Relaxed surfaces of Nb5InTe3 (Cm)

Miller indices refer to the conventional cell with roughly a = 14.5 Å, b = 3.6 Å, c = 10.3 Å, beta = 135.0°. A slab's termination, or an adsorbate's site, needn't be the most stable one. Unless it was free, the lattice is the bulk crystal's, which may come from another functional.

A (001) slab (2 In, 10 Nb and 6 Te atoms), relaxed in r2SCAN+rVV10 with the first 6 atoms held:
18
Lattice="3.596 0 0 1.798 7.3518 0 0 0 27.025" pbc="T T F"
Te 3.596 2.531 11.598
Nb 1.798 0.425 12.114
Te 1.798 5.597 12.368
Te 1.798 1.629 14.657
Nb 1.798 6.839 14.845
In 3.596 4.636 15.321
Te 3.596 1.682 7.32
In 1.798 4.698 7.923
Nb 3.596 6.913 7.875
Nb 1.798 2.271 9.458
Nb 3.596 0.02 9.896
Nb 3.596 5.056 10.244
Nb 3.596 2.176 16.892
Nb 3.596 7.186 17.01
Nb 1.798 4.927 17.601
Nb 3.596 0.535 18.983
Te 1.798 2.632 19.186
Te 3.596 5.752 19.655

A (20-1) slab (2 In, 10 Nb and 6 Te atoms), relaxed in r2SCAN+rVV10 with the first 6 atoms held:
18
Lattice="3.596 0 0 1.798 7.2679 0 0 0 27.3044" pbc="T T F"
Te 1.798 2.687 11.66
Nb 3.596 0.638 12.258
In 3.596 5.657 12.564
Te 3.596 1.976 14.74
Nb 3.596 7.116 15.018
Te 1.798 5.051 15.584
Te 1.798 2.043 6.984
Nb 3.596 0.112 7.913
Te 3.596 5.098 8.186
Nb 3.596 2.328 9.332
Nb 1.798 0.15 10.062
Nb 1.798 5.161 10.35
Nb 1.798 2.532 16.919
Nb 3.596 0.262 17.239
Nb 3.596 5.228 17.726
Te 3.596 2.885 19.185
Nb 1.798 0.783 19.312
In 1.798 5.952 19.92
